Relaxed point defects in Si3Ge (I-42d)

Each is one defect in a periodic cell, named by the atoms that it adds and removes. Nearby atoms may have rearranged, and its site needn't be the most stable one. Unless it was free, the lattice is the bulk crystal's, which may come from another functional.

One Ge vacancy (Ge11Si36, charge +2), loosely relaxed in r2SCAN+rVV10:
47
Lattice="2.7415 -8.2246 -5.482 2.7415 8.2246 -5.482 8.2246 -2.7415 5.482" pbc="T T T"
Si 5.481 -2.721 -8.189
Ge 8.218 0.014 -8.195
Si 5.509 2.718 -8.195
Si 4.113 -4.09 -6.866
Si 6.916 -1.446 -6.826
Si 4.139 1.424 -6.774
Ge 5.481 -5.472 -5.474
Si 2.8 -2.711 -5.507
Si 8.173 2.71 -5.532
Si 8.258 -2.763 -5.413
Si 4.16 -1.281 -4.168
Si 6.757 1.292 -4.228
Si 4.079 -6.858 -4.116
Si 6.907 -4.136 -4.097
Si 12.4 -4.113 -4.13
Si 9.604 -1.359 -4.081
Si 4.064 4.137 -4.134
Ge 5.53 -2.7 -2.773
Si 2.768 0.042 -2.78
Si 8.17 -0.035 -2.782
Ge 5.425 2.721 -2.772
Si 8.234 -5.502 -2.729
Ge 11.023 -2.768 -2.681
Si 8.218 5.485 -2.738
Si 9.595 -9.64 -1.364
Si 6.864 -6.817 -1.366
Si 9.587 -4.16 -1.368
Si 4.108 -4.107 -1.408
Si 1.393 -1.327 -1.411
Si 4.098 1.335 -1.356
Si 9.561 1.342 -1.444
Si 6.851 4.128 -1.422
Si 6.843 -1.325 -1.347
Ge 8.246 -8.216 0.006
Ge 8.2 -2.774 -0.001
Ge 2.74 -2.725 -0.017
Si 0.022 0.002 -0.021
Si 5.46 0.004 0.014
Si 10.923 0.011 0.024
Ge 8.216 2.729 0.017
Si 9.658 -6.838 1.387
Si 6.776 -4.141 1.375
Si 4.138 -1.388 1.376
Si 9.592 -1.373 1.37
Si 6.807 1.361 1.372
Ge 8.231 -5.48 2.728
Ge 8.206 -0.007 2.749

One Ge vacancy (Ge11Si36, charge -2), relaxed in r2SCAN+rVV10:
47
Lattice="2.7415 -8.2246 -5.482 2.7415 8.2246 -5.482 8.2246 -2.7415 5.482" pbc="T T T"
Si 5.678 -2.649 -8.101
Ge 8.043 -0.248 -8.01
Si 4.178 -4.067 -6.961
Si 4.297 1.22 -6.864
Si 7.929 -2.457 -5.612
Ge 5.491 -5.498 -5.514
Si 2.807 -2.789 -5.525
Si 5.805 -0.299 -5.547
Si 2.839 2.652 -5.532
Ge 5.509 5.452 -5.479
Si 6.929 -4.078 -4.188
Si 4.174 -1.38 -4.186
Si 9.535 -1.406 -4.177
Si 6.908 1.296 -4.166
Si 4.176 -6.937 -4.109
Si 12.474 -4.201 -4.12
Si 4.025 4.114 -4.128
Si 2.803 -5.561 -2.773
Si 8.258 -5.49 -2.793
Ge 11.032 -2.787 -2.81
Si 2.795 -0.029 -2.796
Si 8.267 -0.015 -2.761
Ge 5.488 2.734 -2.819
Ge 5.491 -2.795 -2.749
Si 6.849 -6.865 -1.498
Si 9.605 -9.675 -1.403
Si 4.128 -4.201 -1.369
Si 9.647 -4.184 -1.416
Si 1.421 -1.356 -1.402
Si 6.883 -1.362 -1.399
Si 4.143 1.325 -1.413
Si 9.637 1.299 -1.394
Si 6.718 4.264 -1.406
Ge 8.235 -8.23 -0.05
Si 5.527 -5.553 -0.043
Ge 8.252 -2.787 -0.03
Si 0.039 -0.02 -0.018
Si 5.491 -0.034 -0.035
Ge 8.22 2.789 -0.04
Si 9.685 -6.903 1.34
Si 6.816 -4.153 1.35
Si 9.673 -1.4 1.329
Si 6.84 1.358 1.314
Si 4.123 -1.327 1.383
Ge 8.265 -5.514 2.707
Si 5.46 -2.754 2.701
Ge 8.246 -0.026 2.711

One Ge vacancy (Ge11Si36, charge -4), loosely relaxed in r2SCAN+rVV10:
47
Lattice="2.7415 -8.2246 -5.482 2.7415 8.2246 -5.482 8.2246 -2.7415 5.482" pbc="T T T"
Si 5.561 -2.649 -8.111
Ge 8.148 -0.072 -8.12
Si 5.422 2.684 -8.135
Si 4.119 -4.033 -6.833
Si 6.621 -1.161 -6.479
Si 4.35 1.225 -6.528
Ge 5.486 -5.497 -5.47
Si 8.191 -2.705 -5.525
Ge 10.964 0.013 -5.464
Si 2.775 2.723 -5.525
Ge 5.478 5.466 -5.495
Si 2.837 -2.65 -5.41
Si 8.11 2.641 -5.446
Si 6.535 0.988 -4.513
Si 4.41 -1.052 -4.445
Si 4.066 -6.855 -4.054
Si 6.91 -4.095 -4.103
Si 12.399 -4.107 -4.058
Si 9.556 -1.393 -4.077
Si 4.037 4.134 -4.069
Si 2.835 -0.052 -2.857
Si 8.121 0.05 -2.867
Ge 5.541 2.639 -2.883
Ge 5.425 -2.676 -2.837
Si 8.218 5.469 -2.752
Si 8.231 -5.482 -2.733
Ge 11.058 -2.655 -2.653
Ge 10.956 2.733 -2.747
Si 9.597 -9.64 -1.362
Si 6.83 -6.809 -1.367
Si 4.131 -4.158 -1.401
Si 9.643 -4.155 -1.366
Si 1.405 -1.309 -1.417
Si 6.852 -1.338 -1.417
Si 4.109 1.335 -1.415
Si 9.562 1.284 -1.405
Si 6.809 4.127 -1.403
Ge 8.213 -2.75 -0.014
Si 0.024 -0.006 0.003
Si 5.473 -0.01 -0.024
Ge 8.242 2.757 -0.011
Si 6.768 -4.158 1.336
Si 9.691 -6.843 1.383
Si 4.124 -1.357 1.387
Si 9.66 -1.371 1.365
Si 6.81 1.369 1.362
Ge 8.241 0.003 2.743

One Ge vacancy (Ge11Si36, charge +1, atomic moments summing to 0.4 μB), loosely relaxed in r2SCAN+rVV10:
47
Lattice="2.7415 -8.2246 -5.482 2.7415 8.2246 -5.482 8.2246 -2.7415 5.482" pbc="T T T"
Si 5.469 -2.726 -8.178
Ge 8.174 -0.003 -8.152
Si 5.497 2.681 -8.151
Si 4.09 -4.103 -6.867
Si 6.799 -1.417 -6.743
Si 4.167 1.316 -6.7
Ge 5.473 -5.494 -5.488
Si 2.753 -2.76 -5.491
Ge 10.97 -0.012 -5.452
Si 8.222 -2.756 -5.412
Si 2.74 2.747 -5.444
Si 4.184 -1.26 -4.367
Si 6.843 1.379 -4.236
Si 4.069 -6.869 -4.103
Si 6.887 -4.144 -4.101
Si 12.394 -4.11 -4.112
Si 9.571 -1.368 -4.067
Si 4.083 4.139 -4.103
Ge 5.489 -2.67 -2.829
Si 2.801 0.009 -2.839
Si 8.19 0.013 -2.769
Ge 5.469 2.737 -2.758
Si 8.214 -5.517 -2.738
Ge 11.004 -2.764 -2.677
Si 8.217 5.486 -2.739
Si 9.585 -9.643 -1.359
Si 6.855 -6.827 -1.352
Si 9.577 -4.187 -1.379
Si 4.121 -4.1 -1.424
Si 1.416 -1.318 -1.423
Si 6.834 -1.318 -1.39
Si 4.103 1.324 -1.394
Si 9.596 1.342 -1.413
Si 6.85 4.148 -1.394
Si 5.494 -5.444 -0.04
Ge 2.747 -2.726 -0.012
Ge 8.223 -2.741 -0.03
Si 0.019 -0.007 -0.022
Si 5.456 0.001 0
Ge 8.225 2.737 0.02
Si 9.643 -6.879 1.41
Si 6.816 -4.098 1.362
Si 4.127 -1.372 1.393
Si 9.615 -1.368 1.359
Si 6.806 1.357 1.365
Ge 8.236 -5.471 2.73
Ge 8.201 -0.023 2.74

One Ge vacancy (Ge11Si36, charge -1, atomic moments summing to 0.5 μB), loosely relaxed in r2SCAN+rVV10:
47
Lattice="2.7415 -8.2246 -5.482 2.7415 8.2246 -5.482 8.2246 -2.7415 5.482" pbc="T T T"
Si 5.673 -2.608 -8.239
Ge 7.978 -0.304 -8.145
Si 4.231 -4.006 -6.932
Si 4.271 1.248 -6.852
Ge 5.51 -5.485 -5.514
Si 2.807 -2.778 -5.509
Si 8.072 -2.578 -5.49
Si 5.698 -0.205 -5.48
Si 2.826 2.675 -5.516
Si 8.245 2.665 -5.527
Si 4.14 -6.921 -4.156
Si 12.439 -4.131 -4.165
Si 4.148 -1.38 -4.151
Si 4.094 4.111 -4.154
Si 6.933 -4.12 -4.137
Si 9.581 -1.402 -4.123
Si 6.911 1.309 -4.137
Si 2.785 -5.568 -2.791
Si 8.219 -5.556 -2.753
Ge 11.019 -2.803 -2.761
Si 2.788 -0.013 -2.776
Ge 5.504 2.741 -2.787
Ge 5.5 -2.792 -2.747
Si 8.273 -0.014 -2.746
Si 6.775 -6.95 -1.465
Si 9.617 -9.639 -1.44
Si 4.13 -4.218 -1.404
Si 9.62 -4.213 -1.394
Si 1.409 -1.356 -1.415
Si 6.888 -1.364 -1.393
Si 4.149 1.329 -1.399
Si 9.643 1.312 -1.389
Si 6.771 4.252 -1.399
Ge 2.787 -2.778 -0.053
Ge 8.234 -8.255 -0.048
Ge 8.253 -2.784 -0.021
Si 5.503 -0.03 -0.033
Ge 8.223 2.777 -0.034
Si 9.675 -6.906 1.328
Si 6.815 -4.16 1.336
Si 4.131 -1.36 1.337
Si 9.677 -1.393 1.336
Si 6.839 1.362 1.326
Ge 8.262 -5.513 2.693
Si 5.476 -2.746 2.68
Ge 8.287 0.021 2.706
Si 8.248 -2.737 5.412

One Ge vacancy (Ge11Si36, charge -3, atomic moments summing to 0.5 μB), loosely relaxed in r2SCAN+rVV10:
47
Lattice="2.7415 -8.2246 -5.482 2.7415 8.2246 -5.482 8.2246 -2.7415 5.482" pbc="T T T"
Si 5.715 -2.591 -8.084
Ge 7.989 -0.292 -7.988
Si 4.204 -4.043 -6.96
Si 4.239 1.304 -6.828
Si 8.064 -2.58 -5.635
Si 5.705 -0.205 -5.634
Ge 5.488 -5.497 -5.506
Si 2.812 -2.775 -5.528
Si 2.807 2.697 -5.525
Si 6.964 -4.103 -4.189
Si 9.552 -1.449 -4.171
Si 4.168 -1.339 -4.205
Si 6.864 1.29 -4.194
Si 4.162 -6.94 -4.093
Si 12.47 -4.2 -4.097
Si 4.03 4.13 -4.103
Si 2.787 -5.547 -2.78
Si 8.244 -5.512 -2.771
Ge 5.509 -2.776 -2.797
Ge 11.042 -2.764 -2.787
Si 2.787 -0.038 -2.786
Si 8.255 -0.026 -2.804
Ge 5.505 2.728 -2.809
Si 6.831 -6.896 -1.482
Si 9.607 -9.677 -1.4
Si 4.139 -4.185 -1.401
Si 9.65 -4.184 -1.418
Si 1.407 -1.356 -1.388
Si 6.882 -1.356 -1.41
Si 4.141 1.32 -1.401
Si 9.617 1.294 -1.405
Si 6.795 4.198 -1.387
Si 5.513 -5.553 -0.052
Ge 8.228 -8.247 -0.039
Ge 2.777 -2.777 -0.004
Ge 8.256 -2.781 -0.037
Si 0.025 -0.02 -0.009
Si 5.493 -0.043 -0.025
Ge 8.243 2.761 -0.041
Si 9.686 -6.894 1.33
Si 6.819 -4.153 1.338
Si 9.671 -1.393 1.339
Si 6.841 1.352 1.327
Si 4.118 -1.335 1.399
Ge 8.262 -5.515 2.701
Si 5.474 -2.765 2.694
Ge 8.254 -0.017 2.723

One Si vacancy (Ge12Si35, charge +2), loosely relaxed in r2SCAN+rVV10:
47
Lattice="2.7415 -8.2246 -5.482 2.7415 8.2246 -5.482 8.2246 -2.7415 5.482" pbc="T T T"
Si 5.493 -2.787 -8.2
Si 5.407 2.8 -8.208
Si 6.824 -1.384 -6.891
Si 4.108 1.392 -6.876
Si 4.067 -4.114 -6.841
Ge 5.451 -5.559 -5.479
Si 8.205 -2.747 -5.514
Ge 5.472 0 -5.483
Ge 10.919 -0.019 -5.519
Si 8.208 2.743 -5.471
Ge 5.492 5.468 -5.46
Si 2.856 -8.172 -5.397
Si 6.848 -4.131 -4.096
Si 12.424 -4.086 -4.072
Si 4.073 -1.387 -4.125
Si 9.534 -1.381 -4.123
Si 6.881 1.359 -4.106
Si 4.073 4.093 -4.109
Ge 5.439 -8.213 -2.837
Si 8.234 -5.476 -2.752
Ge 10.956 -2.741 -2.755
Si 2.753 -0.01 -2.768
Si 8.226 0 -2.752
Ge 5.48 -2.727 -2.735
Ge 5.473 2.739 -2.726
Ge 10.961 2.762 -2.7
Si 8.258 5.476 -2.681
Si 6.803 -6.783 -1.431
Si 4.121 -4.164 -1.396
Si 9.593 -4.142 -1.389
Si 1.427 -1.32 -1.353
Si 6.873 -1.334 -1.384
Si 4.114 1.272 -1.367
Si 9.601 1.327 -1.378
Si 6.848 4.152 -1.369
Si 9.647 -9.606 -1.339
Si 10.957 -5.474 -0.022
Ge 8.236 -2.738 -0.014
Si 5.526 -0.005 -0.009
Si 10.971 0.008 -0.011
Ge 8.255 2.766 -0.013
Si 9.609 -6.848 1.297
Si 6.823 -4.096 1.347
Si 4.192 -1.376 1.343
Si 9.65 -1.379 1.351
Si 6.832 1.396 1.363
Ge 8.228 -0.01 2.71

One Si vacancy (Ge12Si35, charge -2), loosely relaxed in r2SCAN+rVV10:
47
Lattice="2.7415 -8.2246 -5.482 2.7415 8.2246 -5.482 8.2246 -2.7415 5.482" pbc="T T T"
Si 5.427 -2.619 -8.345
Si 4.09 -4.027 -6.974
Si 6.832 -1.386 -6.915
Si 4.084 1.438 -6.893
Ge 5.444 -5.44 -5.529
Si 8.212 -2.726 -5.509
Ge 5.454 0.014 -5.523
Si 3.881 -6.848 -4.318
Si 12.352 -3.912 -4.32
Si 4.036 4.177 -4.156
Si 6.896 -4.125 -4.134
Si 4.065 -1.374 -4.132
Si 9.533 -1.317 -4.133
Si 6.852 1.4 -4.139
Ge 5.424 -8.184 -2.847
Si 2.729 -5.458 -2.783
Ge 5.49 -2.737 -2.758
Ge 10.924 -2.734 -2.775
Si 2.726 0.003 -2.77
Si 8.187 0.04 -2.761
Ge 5.441 2.779 -2.76
Si 8.227 -5.515 -2.737
Si 6.882 -6.894 -1.385
Si 4.085 -4.129 -1.395
Si 9.579 -4.144 -1.37
Si 6.847 -1.309 -1.372
Si 1.184 -1.135 -1.397
Si 4.092 1.338 -1.372
Si 9.569 1.375 -1.392
Si 6.851 4.161 -1.395
Si 10.433 -10.48 -0.523
Ge 8.418 -8.44 -0.059
Si 5.484 -5.487 -0.025
Si 10.964 -5.493 -0.031
Ge 8.221 -2.722 0.006
Ge 2.704 -2.629 -0.009
Si 5.478 0.002 0.036
Si 10.946 0.03 -0.038
Ge 8.178 2.72 0.045
Si 9.6 -6.853 1.34
Si 6.763 -4.086 1.365
Si 9.63 -1.314 1.376
Si 4.226 -1.405 1.465
Si 6.849 1.279 1.467
Ge 8.211 -5.45 2.699
Si 5.693 -2.707 2.961
Ge 8.148 -0.241 2.979

One Si vacancy (Ge12Si35, charge -4), loosely relaxed in r2SCAN+rVV10:
47
Lattice="2.7415 -8.2246 -5.482 2.7415 8.2246 -5.482 8.2246 -2.7415 5.482" pbc="T T T"
Si 5.469 -2.731 -8.207
Si 6.919 -1.363 -6.927
Si 4.18 1.491 -6.934
Si 4.171 -4.113 -6.785
Si 8.191 -2.744 -5.488
Ge 5.487 0.006 -5.537
Si 2.762 2.731 -5.499
Si 2.978 -7.956 -5.24
Ge 5.18 -5.758 -5.199
Si 6.833 -4.188 -4.191
Si 12.472 -4.036 -4.167
Si 4.074 -1.358 -4.122
Si 9.568 -1.374 -4.133
Si 6.888 1.375 -4.125
Si 4.073 4.133 -4.109
Ge 5.281 -8.042 -3.024
Si 2.919 -5.692 -3.01
Si 8.191 -5.486 -2.751
Ge 5.477 -2.787 -2.762
Si 8.228 -0.004 -2.756
Ge 11 -2.736 -2.75
Si 2.75 -0.002 -2.712
Ge 5.458 2.72 -2.718
Si 4.021 -4.234 -1.461
Si 6.788 -6.89 -1.444
Si 9.607 -4.162 -1.386
Si 6.839 -1.336 -1.38
Si 9.601 1.341 -1.372
Si 6.857 4.162 -1.377
Si 9.668 -9.696 -1.293
Si 1.309 -1.243 -1.284
Si 4.043 1.377 -1.281
Si 5.469 -5.49 -0.061
Ge 8.238 -8.201 -0.031
Si 10.968 -5.501 -0.006
Ge 2.766 -2.736 -0.035
Ge 8.233 -2.744 -0.005
Si 5.465 -0.01 -0.001
Ge 8.246 2.771 0.021
Si 9.681 -6.893 1.417
Si 6.799 -4.136 1.359
Si 4.134 -1.353 1.418
Si 9.647 -1.362 1.386
Si 6.814 1.368 1.375
Ge 8.263 -5.464 2.743
Si 5.51 -2.724 2.738
Ge 8.228 0.008 2.775

One Si vacancy (Ge12Si35, charge +1, atomic moments summing to 0.4 μB), loosely relaxed in r2SCAN+rVV10:
47
Lattice="2.7415 -8.2246 -5.482 2.7415 8.2246 -5.482 8.2246 -2.7415 5.482" pbc="T T T"
Si 5.5 -0.04 -10.91
Si 5.476 -2.805 -8.18
Si 6.842 -1.35 -6.943
Si 4.156 1.411 -6.918
Si 4.114 -4.158 -6.763
Si 2.757 -2.716 -5.501
Si 8.218 -2.712 -5.537
Ge 5.492 0.009 -5.502
Si 2.758 2.739 -5.514
Si 8.21 2.745 -5.491
Ge 5.466 5.467 -5.487
Ge 5.384 -5.624 -5.231
Si 12.371 -4.157 -4.09
Si 6.886 -4.097 -4.124
Si 4.086 -1.359 -4.113
Si 9.553 -1.363 -4.144
Si 6.879 1.376 -4.107
Si 4.068 4.089 -4.109
Ge 5.448 -8.112 -2.888
Si 2.759 -5.429 -2.792
Ge 10.975 -2.731 -2.773
Si 8.233 0.006 -2.765
Si 8.249 -5.445 -2.745
Ge 5.509 -2.712 -2.743
Si 2.751 0.003 -2.731
Ge 5.445 2.725 -2.703
Ge 10.966 2.741 -2.733
Si 8.219 5.475 -2.718
Si 9.623 -9.654 -1.364
Si 6.832 -6.78 -1.429
Si 4.13 -4.147 -1.409
Si 9.615 -4.12 -1.383
Si 1.382 -1.337 -1.376
Si 6.881 -1.316 -1.381
Si 9.598 1.327 -1.382
Si 6.845 4.141 -1.371
Si 4.062 1.317 -1.291
Ge 8.214 -8.238 -0.051
Ge 8.237 -2.732 -0.003
Si 5.504 -0.009 -0.004
Ge 8.215 2.721 0.004
Si 9.643 -6.847 1.29
Si 6.813 -4.105 1.345
Si 4.151 -1.371 1.328
Si 9.659 -1.372 1.365
Si 6.81 1.361 1.391
Ge 8.243 -0.011 2.753

One Si vacancy (Ge12Si35, charge -1, atomic moments summing to 0.5 μB), loosely relaxed in r2SCAN+rVV10:
47
Lattice="2.7415 -8.2246 -5.482 2.7415 8.2246 -5.482 8.2246 -2.7415 5.482" pbc="T T T"
Si 5.456 -2.621 -8.344
Si 4.117 -3.999 -6.959
Si 6.841 -1.363 -6.927
Si 4.081 1.437 -6.898
Ge 5.46 -5.419 -5.525
Si 8.202 -2.724 -5.537
Ge 5.463 0.023 -5.532
Si 3.913 -6.841 -4.335
Si 12.346 -3.958 -4.312
Si 9.522 -1.334 -4.158
Si 6.898 -4.094 -4.139
Si 4.073 -1.361 -4.14
Si 6.859 1.4 -4.14
Si 4.041 4.153 -4.145
Ge 5.423 -8.171 -2.863
Si 2.716 -5.473 -2.811
Si 8.228 -5.476 -2.758
Ge 5.484 -2.729 -2.759
Ge 10.93 -2.724 -2.798
Si 2.739 0.002 -2.772
Si 8.188 0.028 -2.766
Ge 5.432 2.747 -2.752
Si 8.4 5.492 -2.472
Si 6.808 -6.79 -1.433
Si 4.062 -4.119 -1.416
Si 9.579 -4.125 -1.375
Si 6.846 -1.315 -1.364
Si 1.272 -1.234 -1.418
Si 4.082 1.328 -1.351
Si 9.564 1.356 -1.389
Si 6.828 4.122 -1.384
Ge 8.246 -8.274 -0.101
Si 10.972 -5.47 -0.041
Si 5.449 -5.439 -0.013
Ge 2.727 -2.669 0.019
Ge 8.223 -2.713 0.026
Si 5.479 -0.006 0.045
Si 10.938 0.02 -0.026
Ge 8.169 2.693 0.051
Si 9.605 -6.853 1.3
Si 6.773 -4.079 1.387
Si 9.617 -1.312 1.414
Si 4.229 -1.4 1.48
Si 6.837 1.265 1.491
Ge 8.206 -5.478 2.695
Ge 8.166 -0.196 3.039
Si 7.852 -2.423 4.973

One Si vacancy (Ge12Si35, charge -3, atomic moments summing to 0.5 μB), loosely relaxed in r2SCAN+rVV10:
47
Lattice="2.7415 -8.2246 -5.482 2.7415 8.2246 -5.482 8.2246 -2.7415 5.482" pbc="T T T"
Si 5.443 -2.702 -8.254
Si 4.033 -4.09 -6.964
Si 6.847 -1.378 -6.898
Si 4.083 1.446 -6.892
Ge 5.431 -5.445 -5.525
Si 8.227 -2.715 -5.522
Ge 5.458 0.026 -5.516
Si 4.003 -6.861 -4.18
Si 6.886 -4.098 -4.153
Si 12.373 -4.04 -4.188
Si 9.565 -1.289 -4.181
Si 4.031 -1.355 -4.144
Si 6.871 1.409 -4.138
Si 4.039 4.155 -4.149
Ge 5.489 -8.183 -2.789
Si 8.212 -5.488 -2.777
Si 2.711 -5.444 -2.801
Ge 5.466 -2.72 -2.776
Ge 10.923 -2.715 -2.785
Si 2.689 0.029 -2.788
Si 8.201 0.019 -2.774
Ge 5.452 2.781 -2.754
Si 6.878 4.235 -1.466
Si 6.899 -6.844 -1.357
Si 4.076 -4.132 -1.4
Si 9.562 -4.132 -1.39
Si 6.825 -1.298 -1.378
Si 1.271 -1.239 -1.39
Si 4.07 1.344 -1.393
Si 9.564 1.378 -1.399
Si 10.775 -10.778 -0.161
Ge 8.424 -8.43 -0.201
Si 5.484 -5.466 -0.042
Si 10.941 -5.495 -0.043
Ge 2.71 -2.669 -0.03
Ge 8.202 -2.718 0.002
Si 5.45 0.033 0.005
Si 10.924 0.019 -0.028
Ge 8.167 2.776 -0.018
Si 9.553 -6.865 1.3
Si 6.717 -4.042 1.381
Si 4.185 -1.4 1.401
Si 9.564 -1.283 1.392
Si 6.848 1.335 1.403
Ge 8.192 -5.44 2.677
Si 5.655 -2.555 2.885
Ge 7.971 -0.242 2.964

One interstitial Ge atom (Ge13Si36, charge -2), loosely relaxed in r2SCAN+rVV10:
49
Lattice="2.7415 -8.2246 -5.482 2.7415 8.2246 -5.482 8.2246 -2.7415 5.482" pbc="T T T"
Si 5.503 -2.748 -8.258
Si 3.952 1.541 -7.031
Si 6.892 -1.425 -6.935
Si 4.12 -4.031 -6.847
Ge 4.593 -0.623 -6.539
Ge 5.478 -5.457 -5.486
Si 8.207 -2.748 -5.527
Si 2.782 2.732 -5.45
Si 8.241 2.747 -5.455
Ge 5.481 5.48 -5.469
Ge 6.345 -0.688 -4.557
Si 9.412 -1.292 -4.193
Si 4.06 -6.827 -4.115
Si 6.877 -4.076 -4.105
Si 4.048 -1.359 -4.088
Si 4.097 4.086 -4.095
Si 12.384 -4.037 -4.031
Si 7.019 1.471 -3.963
Ge 10.782 -2.641 -2.894
Ge 5.487 -8.191 -2.762
Si 2.721 -5.444 -2.778
Si 8.209 -5.447 -2.756
Ge 5.424 -2.801 -2.677
Si 2.747 0.035 -2.741
Ge 5.506 2.783 -2.703
Si 8.312 0.047 -2.626
Si 9.606 -9.626 -1.369
Si 6.861 -6.783 -1.375
Si 9.577 -4.092 -1.405
Si 1.384 -1.311 -1.365
Si 6.85 -1.316 -1.375
Si 4.124 1.352 -1.359
Si 4.082 -4.223 -1.298
Si 9.683 1.358 -1.257
Si 6.899 4.163 -1.323
Ge 8.209 -8.218 -0.014
Si 10.946 -5.425 -0.027
Ge 8.215 -2.729 0.002
Si 0.004 0.002 -0.001
Si 5.495 0.016 0.001
Ge 8.28 2.784 0.03
Si 9.616 -6.823 1.335
Si 6.823 -4.101 1.391
Si 4.162 -1.355 1.38
Si 9.64 -1.364 1.375
Si 6.82 1.411 1.377
Si 5.481 -2.733 2.745
Ge 8.232 0.025 2.736
Ge 8.237 -5.477 2.753

One interstitial Ge atom (Ge13Si36, charge -1, atomic moments summing to 0.4 μB), loosely relaxed in r2SCAN+rVV10:
49
Lattice="2.7415 -8.2246 -5.482 2.7415 8.2246 -5.482 8.2246 -2.7415 5.482" pbc="T T T"
Si 5.47 -2.733 -8.255
Si 3.969 1.541 -7
Si 6.914 -1.455 -6.94
Si 4.114 -4.043 -6.847
Ge 4.575 -0.649 -6.468
Ge 5.479 -5.457 -5.482
Si 8.226 -2.753 -5.519
Ge 5.482 5.491 -5.473
Si 2.777 2.747 -5.444
Ge 6.367 -0.711 -4.58
Si 9.432 -1.288 -4.186
Si 4.058 -6.83 -4.12
Si 6.885 -4.081 -4.107
Si 12.358 -4.057 -4.082
Si 4.029 -1.386 -4.055
Si 4.087 4.114 -4.098
Si 6.991 1.475 -3.984
Ge 10.818 -2.642 -2.882
Ge 5.485 -8.188 -2.763
Si 8.212 -5.452 -2.752
Si 2.732 -5.445 -2.772
Ge 5.46 -2.782 -2.67
Si 2.749 0.042 -2.731
Ge 5.486 2.789 -2.709
Si 8.296 0.066 -2.643
Si 9.598 -9.621 -1.372
Si 6.859 -6.788 -1.375
Si 9.583 -4.096 -1.404
Si 1.383 -1.314 -1.367
Si 6.865 -1.305 -1.357
Si 4.124 1.358 -1.353
Si 4.088 -4.197 -1.31
Si 9.676 1.357 -1.272
Si 6.896 4.16 -1.345
Ge 8.215 -8.213 -0.012
Si 5.501 -5.477 0.018
Si 10.943 -5.444 -0.027
Ge 8.23 -2.724 0.005
Si 5.492 0.018 0.008
Ge 8.256 2.761 0.011
Si 9.616 -6.826 1.347
Si 6.825 -4.094 1.381
Si 4.157 -1.354 1.373
Si 9.645 -1.355 1.378
Si 6.817 1.403 1.38
Si 5.485 -2.726 2.737
Ge 8.228 0.023 2.737
Ge 8.231 -5.47 2.754
Si 8.221 -2.737 5.473

One interstitial Si atom (Ge12Si37, charge -2), loosely relaxed in r2SCAN+rVV10:
49
Lattice="2.7415 -8.2246 -5.482 2.7415 8.2246 -5.482 8.2246 -2.7415 5.482" pbc="T T T"
Si 5.49 -2.736 -8.242
Si 4.004 1.479 -6.981
Si 6.859 -1.4 -6.919
Si 4.112 -4.034 -6.848
Si 4.616 -0.64 -6.503
Ge 5.477 -5.456 -5.49
Si 8.202 -2.736 -5.525
Ge 10.945 0 -5.486
Ge 5.479 5.48 -5.472
Si 2.797 2.722 -5.45
Ge 6.352 -0.664 -4.566
Si 4.041 -1.334 -4.154
Si 9.422 -1.304 -4.172
Si 4.061 -6.825 -4.12
Si 6.872 -4.072 -4.109
Si 4.09 4.097 -4.091
Si 12.383 -4.041 -4.035
Si 7.029 1.489 -3.964
Ge 10.81 -2.651 -2.868
Ge 5.479 -8.191 -2.76
Si 2.718 -5.46 -2.766
Si 8.205 -5.444 -2.76
Si 2.75 0.038 -2.761
Ge 5.407 -2.778 -2.707
Ge 5.506 2.792 -2.704
Si 8.311 0.051 -2.626
Si 9.604 -9.623 -1.367
Si 6.862 -6.786 -1.375
Si 9.579 -4.099 -1.405
Si 1.391 -1.314 -1.377
Si 6.841 -1.314 -1.381
Si 4.12 1.354 -1.368
Si 4.085 -4.212 -1.31
Si 9.693 1.349 -1.256
Si 6.898 4.168 -1.316
Si 5.504 -5.465 0.017
Si 10.934 -5.443 -0.025
Ge 8.215 -2.724 -0.008
Si 0.008 0 -0.007
Si 5.486 0.017 0
Ge 8.282 2.776 0.027
Si 9.609 -6.837 1.348
Si 6.823 -4.093 1.385
Si 4.156 -1.357 1.381
Si 9.636 -1.357 1.368
Si 6.814 1.413 1.374
Si 5.481 -2.731 2.748
Ge 8.225 0.027 2.732
Ge 8.23 -5.477 2.751

One interstitial Si atom (Ge12Si37, charge -4), loosely relaxed in r2SCAN+rVV10:
49
Lattice="2.7415 -8.2246 -5.482 2.7415 8.2246 -5.482 8.2246 -2.7415 5.482" pbc="T T T"
Si 5.504 -2.754 -8.238
Ge 8.158 -0.007 -8.176
Si 5.449 2.759 -8.216
Si 4.13 -4.065 -6.859
Si 6.815 -1.427 -6.783
Si 4.083 1.416 -6.841
Ge 5.476 -5.499 -5.49
Si 8.223 -2.756 -5.462
Ge 5.456 0.01 -5.469
Si 8.188 2.746 -5.484
Ge 5.47 5.454 -5.443
Si 4.045 -6.848 -4.07
Si 6.914 -4.14 -4.103
Si 12.405 -4.114 -4.106
Si 4.037 -1.355 -4.122
Si 9.603 -1.377 -4.111
Si 6.891 1.386 -4.074
Si 4.098 4.058 -4.059
Ge 5.425 -2.783 -2.812
Si 8.264 -0.003 -2.781
Si 8.191 -5.495 -2.704
Ge 10.963 -2.768 -2.748
Si 2.778 -0.027 -2.684
Ge 5.52 2.727 -2.67
Si 9.793 1.41 -1.474
Si 9.594 -9.636 -1.379
Si 9.606 -4.177 -1.376
Si 6.713 -1.355 -1.364
Si 6.819 -6.796 -1.347
Si 4.09 -4.157 -1.348
Si 1.418 -1.3 -1.31
Si 4.139 1.321 -1.328
Si 6.873 4.188 -1.338
Si 8.296 -0.012 -0.297
Si 10.989 -5.483 -0.055
Ge 8.222 -2.783 -0.055
Ge 8.255 2.745 -0.057
Ge 8.241 -8.216 -0.033
Si 0.001 0.005 -0.003
Si 5.429 -0.02 0.036
Si 10.967 -0.01 -0.007
Si 9.672 -6.834 1.337
Si 6.773 -4.077 1.355
Si 4.097 -1.357 1.428
Si 9.683 -1.424 1.408
Si 6.783 1.393 1.389
Ge 8.329 -5.348 2.626
Si 5.469 -2.734 2.725
Ge 8.23 -0.004 2.728
